Relaxed structures from a DFT study of SiClCH2CHCH2 adsorbed on Si-terminated MnP-type RhSi(011) (axes b < a < c)

They can include metastable forms and reference structures, such as a clean host or a free molecule. Learned potentials proposed many of the starting structures, and made any amorphous part.

A slab (C3ClH5Rh48Si49), relaxed in rev-vdW-DF2 with the first 48 atoms held:
106
Lattice="13.2151 0 0 -5.5688 11.9845 0 0 0 25" pbc="T T F"
Si 12.645 1.027 6
Si 5.431 1.414 6
Si 7.949 4.023 6
Si 0.735 4.41 6
Si 3.253 7.019 6
Si 9.255 7.406 6
Si -1.443 10.016 6
Si 4.559 10.403 6
Rh 10.353 0.718 6.726
Rh 1.421 2.201 6.726
Rh 5.657 3.714 6.726
Rh 9.94 5.197 6.726
Rh 0.961 6.71 6.726
Rh 5.244 8.194 6.726
Rh -3.735 9.707 6.726
Rh 0.548 11.19 6.726
Rh 3.475 0.243 6.992
Rh 7.711 1.756 6.992
Rh -1.221 3.239 6.992
Rh 3.015 4.752 6.992
Rh 7.298 6.235 6.992
Rh -1.681 7.748 6.992
Rh 2.602 9.231 6.992
Rh 6.838 10.744 6.992
Si 3.701 2.543 7.718
Si 9.702 2.93 7.718
Si -0.995 5.539 7.718
Si 5.006 5.926 7.718
Si 7.524 8.535 7.718
Si 0.31 8.922 7.718
Si 2.828 11.531 7.718
Si -4.386 11.918 7.718
Si 0.161 2.173 8.795
Si 6.162 2.559 8.795
Si 8.68 5.169 8.795
Si 1.466 5.556 8.795
Si 3.984 8.165 8.795
Si -3.23 8.552 8.795
Si -0.712 11.161 8.795
Si 5.289 11.548 8.795
Rh 6.848 0.35 9.521
Rh 11.084 1.863 9.521
Rh 2.152 3.346 9.521
Rh 6.388 4.859 9.521
Rh -2.544 6.343 9.521
Rh 1.692 7.856 9.521
Rh 5.975 9.339 9.521
Rh -3.004 10.852 9.521
Rh 4.223 1.393 9.739
Rh 8.442 2.924 9.73
Rh -0.474 4.391 9.735
Rh 8.049 7.384 9.714
Rh -0.948 8.913 9.738
Rh 3.763 5.942 9.782
Rh 3.362 10.41 9.778
Rh 7.569 11.894 9.757
Si 9.123 0.729 10.45
Si 1.939 1.079 10.483
Si 4.425 3.705 10.494
Si 10.447 4.085 10.483
Si -0.281 6.699 10.479
Si 5.781 7.087 10.471
Si 8.265 9.68 10.461
Si 1.055 10.066 10.498
Si 11.703 0.806 11.612
Si 4.756 9.375 11.635
Si 5.614 0.443 11.67
Si 0.917 3.451 11.667
Si 7 3.764 11.665
Si 9.414 6.448 11.654
Si 2.255 6.747 11.655
Si -2.395 9.778 11.663
Rh 7.736 1.536 12.243
Rh 7.106 6.15 12.214
Rh 3.312 0.154 12.286
Rh -1.391 3.157 12.266
Rh 3.001 4.543 12.297
Rh -1.712 7.57 12.257
Rh 2.423 9.127 12.277
Rh 6.757 10.57 12.343
Rh 0.703 1.14 12.482
Rh 5.023 2.618 12.501
Rh 9.22 4.149 12.497
Rh 0.284 5.619 12.502
Rh 4.429 7.117 12.489
Rh 8.79 8.624 12.48
Rh -0.165 10.143 12.52
Rh 4.155 11.554 12.614
Si 9.931 1.943 13.025
Si 2.703 2.323 13.049
Si -2.014 5.335 13.045
Si 0.502 7.923 13.046
Si -4.151 10.906 13.043
Si 5.253 4.932 13.062
Si 1.832 11.302 13.077
Si 6.543 8.252 13.268
Si 5.716 11.109 14.359
C 4.319 7.874 14.542
H 3.575 8.681 14.589
H 3.925 6.972 15.027
C 5.686 8.334 14.997
Cl 11.889 0.796 15.508
H 6.173 7.571 15.63
C 5.716 9.714 15.653
H 6.659 9.865 16.211
H 4.892 9.852 16.377

A slab (C3ClH5Rh48Si49), relaxed in rev-vdW-DF2 with the first 48 atoms held:
106
Lattice="13.2151 0 0 -5.5688 11.9845 0 0 0 25" pbc="T T F"
Si 12.645 1.027 6
Si 5.431 1.414 6
Si 7.949 4.023 6
Si 0.735 4.41 6
Si 3.253 7.019 6
Si 9.255 7.406 6
Si -1.443 10.016 6
Si 4.559 10.403 6
Rh 10.353 0.718 6.726
Rh 1.421 2.201 6.726
Rh 5.657 3.714 6.726
Rh 9.94 5.197 6.726
Rh 0.961 6.71 6.726
Rh 5.244 8.194 6.726
Rh -3.735 9.707 6.726
Rh 0.548 11.19 6.726
Rh 3.475 0.243 6.992
Rh 7.711 1.756 6.992
Rh -1.221 3.239 6.992
Rh 3.015 4.752 6.992
Rh 7.298 6.235 6.992
Rh -1.681 7.748 6.992
Rh 2.602 9.231 6.992
Rh 6.838 10.744 6.992
Si 3.701 2.543 7.718
Si 9.702 2.93 7.718
Si -0.995 5.539 7.718
Si 5.006 5.926 7.718
Si 7.524 8.535 7.718
Si 0.31 8.922 7.718
Si 2.828 11.531 7.718
Si -4.386 11.918 7.718
Si 0.161 2.173 8.795
Si 6.162 2.559 8.795
Si 8.68 5.169 8.795
Si 1.466 5.556 8.795
Si 3.984 8.165 8.795
Si -3.23 8.552 8.795
Si -0.712 11.161 8.795
Si 5.289 11.548 8.795
Rh 6.848 0.35 9.521
Rh 11.084 1.863 9.521
Rh 2.152 3.346 9.521
Rh 6.388 4.859 9.521
Rh -2.544 6.343 9.521
Rh 1.692 7.856 9.521
Rh 5.975 9.339 9.521
Rh -3.004 10.852 9.521
Rh 4.221 1.394 9.732
Rh 8.442 2.921 9.736
Rh 8.047 7.384 9.739
Rh -0.956 8.916 9.717
Rh 7.571 11.911 9.74
Rh -0.46 4.421 9.773
Rh 3.742 5.902 9.776
Rh 3.341 10.379 9.764
Si -0.276 6.743 10.442
Si 9.116 0.72 10.469
Si 1.941 1.065 10.47
Si 4.443 3.691 10.473
Si 10.449 4.072 10.506
Si 5.759 7.072 10.482
Si 8.252 9.695 10.48
Si 1.051 10.062 10.484
Si 0.901 3.39 11.616
Si 2.235 6.806 11.619
Si 4.76 9.458 11.641
Si 5.606 0.456 11.668
Si 11.692 0.794 11.668
Si 6.999 3.792 11.664
Si 9.444 6.436 11.673
Si -2.369 9.745 11.66
Rh -1.658 7.521 12.241
Rh 3.325 0.134 12.258
Rh 7.686 1.581 12.26
Rh -1.397 3.138 12.306
Rh 7.132 6.156 12.284
Rh 2.505 9.074 12.347
Rh 6.842 10.565 12.274
Rh 2.93 4.605 12.423
Rh 0.721 1.132 12.48
Rh 4.976 2.655 12.512
Rh 9.226 4.159 12.524
Rh 0.295 5.53 12.499
Rh 4.526 7.154 12.487
Rh 8.845 8.612 12.491
Rh -0.142 10.095 12.481
Rh 4.116 11.616 12.47
Si 9.92 1.927 13.047
Si 6.546 8.333 13.026
Si -4.135 10.907 13.042
Si 1.811 11.315 13.023
Si 2.707 2.284 13.061
Si 5.245 4.947 13.052
Si -1.993 5.325 13.105
Si 0.514 7.902 13.295
Si 1.659 5.073 14.352
C 2.799 8.424 14.414
H 3.597 7.654 14.493
H 3.171 9.317 14.931
C 1.485 7.855 14.959
Cl 1.435 3.359 15.605
C 1.636 6.485 15.621
H 1.022 8.58 15.652
H 0.753 6.249 16.243
H 2.514 6.441 16.292

A slab (C3ClH5Rh48Si49), relaxed in rev-vdW-DF2 with the first 48 atoms held:
106
Lattice="13.2151 0 0 -5.5688 11.9845 0 0 0 25" pbc="T T F"
Si 12.645 1.027 6
Si 5.431 1.414 6
Si 7.949 4.023 6
Si 0.735 4.41 6
Si 3.253 7.019 6
Si 9.255 7.406 6
Si -1.443 10.016 6
Si 4.559 10.403 6
Rh 10.353 0.718 6.726
Rh 1.421 2.201 6.726
Rh 5.657 3.714 6.726
Rh 9.94 5.197 6.726
Rh 0.961 6.71 6.726
Rh 5.244 8.194 6.726
Rh -3.735 9.707 6.726
Rh 0.548 11.19 6.726
Rh 3.475 0.243 6.992
Rh 7.711 1.756 6.992
Rh -1.221 3.239 6.992
Rh 3.015 4.752 6.992
Rh 7.298 6.235 6.992
Rh -1.681 7.748 6.992
Rh 2.602 9.231 6.992
Rh 6.838 10.744 6.992
Si 3.701 2.543 7.718
Si 9.702 2.93 7.718
Si -0.995 5.539 7.718
Si 5.006 5.926 7.718
Si 7.524 8.535 7.718
Si 0.31 8.922 7.718
Si 2.828 11.531 7.718
Si -4.386 11.918 7.718
Si 0.161 2.173 8.795
Si 6.162 2.559 8.795
Si 8.68 5.169 8.795
Si 1.466 5.556 8.795
Si 3.984 8.165 8.795
Si -3.23 8.552 8.795
Si -0.712 11.161 8.795
Si 5.289 11.548 8.795
Rh 6.848 0.35 9.521
Rh 11.084 1.863 9.521
Rh 2.152 3.346 9.521
Rh 6.388 4.859 9.521
Rh -2.544 6.343 9.521
Rh 1.692 7.856 9.521
Rh 5.975 9.339 9.521
Rh -3.004 10.852 9.521
Rh 4.229 1.393 9.717
Rh 8.441 2.917 9.732
Rh 8.047 7.389 9.736
Rh -0.954 8.911 9.739
Rh 3.352 10.387 9.74
Rh -0.484 4.383 9.776
Rh 3.744 5.905 9.764
Rh 7.59 11.932 9.774
Si 1.972 1.093 10.442
Si 9.103 0.711 10.47
Si 4.423 3.695 10.485
Si 10.431 4.087 10.473
Si -0.272 6.705 10.481
Si 5.767 7.072 10.469
Si 8.245 9.694 10.506
Si 1.055 10.072 10.48
Si 11.65 0.748 11.616
Si 0.971 3.397 11.619
Si 2.312 6.805 11.641
Si 5.576 0.46 11.66
Si 7.007 3.778 11.668
Si 9.445 6.447 11.664
Si 4.749 9.44 11.668
Si -2.403 9.778 11.673
Rh 3.259 0.168 12.241
Rh 7.676 1.573 12.259
Rh 2.915 4.598 12.348
Rh 7.151 6.138 12.26
Rh -1.683 7.564 12.283
Rh 2.438 9.159 12.274
Rh 6.822 10.542 12.306
Rh -1.318 3.1 12.42
Rh 0.631 1.1 12.499
Rh 4.955 2.627 12.482
Rh 9.266 4.133 12.511
Rh 0.321 5.621 12.487
Rh 4.541 7.13 12.47
Rh 8.84 8.621 12.524
Rh -0.176 10.153 12.491
Rh 4.11 11.617 12.48
Si 5.239 4.912 13.023
Si 0.538 7.95 13.026
Si 6.523 8.31 13.047
Si 1.806 11.332 13.042
Si 9.887 1.919 13.063
Si -1.984 5.343 13.051
Si -4.16 10.923 13.106
Si 2.689 2.298 13.296
Si -0.359 2.147 14.349
C 2.204 4.59 14.416
H 1.17 4.991 14.496
H 2.86 5.302 14.933
C 2.237 3.158 14.96
Cl 11.395 1.223 15.604
C 0.928 2.722 15.62
H 3.089 3.041 15.655
H 1.083 1.824 16.246
H 0.517 3.504 16.285

A slab (C3ClH5Rh48Si49), relaxed in rev-vdW-DF2 with the first 48 atoms held:
106
Lattice="13.2151 0 0 -5.5688 11.9845 0 0 0 25" pbc="T T F"
Si 12.645 1.027 6
Si 5.431 1.414 6
Si 7.949 4.023 6
Si 0.735 4.41 6
Si 3.253 7.019 6
Si 9.255 7.406 6
Si -1.443 10.016 6
Si 4.559 10.403 6
Rh 10.353 0.718 6.726
Rh 1.421 2.201 6.726
Rh 5.657 3.714 6.726
Rh 9.94 5.197 6.726
Rh 0.961 6.71 6.726
Rh 5.244 8.194 6.726
Rh -3.735 9.707 6.726
Rh 0.548 11.19 6.726
Rh 3.475 0.243 6.992
Rh 7.711 1.756 6.992
Rh -1.221 3.239 6.992
Rh 3.015 4.752 6.992
Rh 7.298 6.235 6.992
Rh -1.681 7.748 6.992
Rh 2.602 9.231 6.992
Rh 6.838 10.744 6.992
Si 3.701 2.543 7.718
Si 9.702 2.93 7.718
Si -0.995 5.539 7.718
Si 5.006 5.926 7.718
Si 7.524 8.535 7.718
Si 0.31 8.922 7.718
Si 2.828 11.531 7.718
Si -4.386 11.918 7.718
Si 0.161 2.173 8.795
Si 6.162 2.559 8.795
Si 8.68 5.169 8.795
Si 1.466 5.556 8.795
Si 3.984 8.165 8.795
Si -3.23 8.552 8.795
Si -0.712 11.161 8.795
Si 5.289 11.548 8.795
Rh 6.848 0.35 9.521
Rh 11.084 1.863 9.521
Rh 2.152 3.346 9.521
Rh 6.388 4.859 9.521
Rh -2.544 6.343 9.521
Rh 1.692 7.856 9.521
Rh 5.975 9.339 9.521
Rh -3.004 10.852 9.521
Rh 4.224 1.39 9.734
Rh 8.439 2.924 9.724
Rh -0.473 4.392 9.721
Rh 3.745 5.919 9.736
Rh 8.044 7.386 9.729
Rh -0.947 8.912 9.737
Rh 3.363 10.418 9.784
Rh 7.567 11.898 9.771
Si 9.127 0.741 10.463
Si 1.937 1.084 10.475
Si 4.425 3.702 10.478
Si 10.454 4.081 10.47
Si -0.27 6.699 10.483
Si 5.76 7.061 10.462
Si 8.271 9.684 10.465
Si 1.058 10.063 10.51
Si 4.714 9.406 11.62
Si 5.623 0.444 11.669
Si 11.658 0.831 11.662
Si 0.911 3.462 11.655
Si 7.004 3.752 11.659
Si 9.436 6.45 11.669
Si 2.292 6.79 11.665
Si -2.386 9.783 11.663
Rh 7.728 1.537 12.245
Rh -1.384 3.168 12.23
Rh 7.137 6.126 12.25
Rh 3.313 0.166 12.271
Rh 3.01 4.571 12.266
Rh -1.7 7.571 12.264
Rh 2.43 9.142 12.319
Rh 6.762 10.582 12.385
Rh 0.695 1.152 12.481
Rh 5.011 2.619 12.492
Rh 9.224 4.137 12.463
Rh 0.305 5.633 12.502
Rh 4.535 7.132 12.469
Rh 8.806 8.645 12.506
Rh -0.165 10.152 12.527
Rh 4.136 11.568 12.605
Si 2.694 2.341 13.029
Si 5.242 4.919 13.04
Si 6.534 8.269 13.032
Si -4.139 10.941 13.048
Si -1.995 5.314 13.052
Si 0.53 7.927 13.065
Si 1.824 11.322 13.115
Si 9.918 1.96 13.22
Si 5.556 10.951 14.342
H -1.042 2.282 15.194
C 10.038 2.125 15.342
H 9.895 3.208 15.396
C 11.338 1.622 15.452
Cl 5.323 9.215 15.591
H 9.207 1.522 15.722
C 11.612 0.232 15.764
H 12.671 0.03 15.984
H 5.407 11.85 16.586

A slab (C3ClH5Rh48Si49), relaxed in rev-vdW-DF2 with the first 48 atoms held:
106
Lattice="13.2151 0 0 -5.5688 11.9845 0 0 0 25" pbc="T T F"
Si 12.645 1.027 6
Si 5.431 1.414 6
Si 7.949 4.023 6
Si 0.735 4.41 6
Si 3.253 7.019 6
Si 9.255 7.406 6
Si -1.443 10.016 6
Si 4.559 10.403 6
Rh 10.353 0.718 6.726
Rh 1.421 2.201 6.726
Rh 5.657 3.714 6.726
Rh 9.94 5.197 6.726
Rh 0.961 6.71 6.726
Rh 5.244 8.194 6.726
Rh -3.735 9.707 6.726
Rh 0.548 11.19 6.726
Rh 3.475 0.243 6.992
Rh 7.711 1.756 6.992
Rh -1.221 3.239 6.992
Rh 3.015 4.752 6.992
Rh 7.298 6.235 6.992
Rh -1.681 7.748 6.992
Rh 2.602 9.231 6.992
Rh 6.838 10.744 6.992
Si 3.701 2.543 7.718
Si 9.702 2.93 7.718
Si -0.995 5.539 7.718
Si 5.006 5.926 7.718
Si 7.524 8.535 7.718
Si 0.31 8.922 7.718
Si 2.828 11.531 7.718
Si -4.386 11.918 7.718
Si 0.161 2.173 8.795
Si 6.162 2.559 8.795
Si 8.68 5.169 8.795
Si 1.466 5.556 8.795
Si 3.984 8.165 8.795
Si -3.23 8.552 8.795
Si -0.712 11.161 8.795
Si 5.289 11.548 8.795
Rh 6.848 0.35 9.521
Rh 11.084 1.863 9.521
Rh 2.152 3.346 9.521
Rh 6.388 4.859 9.521
Rh -2.544 6.343 9.521
Rh 1.692 7.856 9.521
Rh 5.975 9.339 9.521
Rh -3.004 10.852 9.521
Rh 4.225 1.395 9.72
Rh 8.443 2.915 9.738
Rh -0.472 4.392 9.736
Rh 3.749 5.919 9.736
Rh -0.956 8.912 9.729
Rh 3.354 10.38 9.726
Rh 7.567 11.91 9.735
Rh 8.065 7.414 9.767
Si 9.13 0.69 10.496
Si 1.937 1.082 10.458
Si 4.429 3.7 10.488
Si 10.451 4.069 10.477
Si -0.273 6.7 10.48
Si 5.772 7.075 10.482
Si 8.259 9.717 10.494
Si 1.057 10.07 10.465
Si 11.687 0.8 11.64
Si 5.609 0.455 11.652
Si 0.922 3.459 11.671
Si 6.996 3.761 11.669
Si 9.415 6.412 11.655
Si 2.29 6.76 11.655
Si 4.776 9.392 11.667
Si -2.451 9.787 11.679
Rh 3.308 0.156 12.21
Rh -1.705 7.561 12.24
Rh 2.438 9.144 12.227
Rh 6.797 10.595 12.249
Rh 7.715 1.553 12.268
Rh -1.381 3.155 12.263
Rh 3.009 4.553 12.263
Rh 7.109 6.104 12.255
Rh 0.701 1.157 12.44
Rh 4.51 7.12 12.443
Rh 5.006 2.615 12.5
Rh 9.231 4.138 12.496
Rh 0.304 5.634 12.508
Rh 8.786 8.524 12.509
Rh -0.179 10.139 12.473
Rh 4.151 11.607 12.534
Si -1.991 5.321 13.033
Si 0.535 7.944 13.022
Si 1.823 11.308 13.018
Si 9.933 1.938 13.055
Si 2.699 2.303 13.051
Si 5.233 4.916 13.075
Si -4.165 10.963 13.2
Si 6.482 8.19 13.325
Si 6.394 10.133 14.541
H -2.714 8.608 14.622
C -3.777 8.869 14.59
C -4.042 10.298 15.001
H 8.832 8.107 15.102
Cl 4.634 10.71 15.545
H -3.202 10.751 15.552
C 7.835 10.53 15.702
H 7.729 11.589 15.998
H 7.741 9.92 16.619
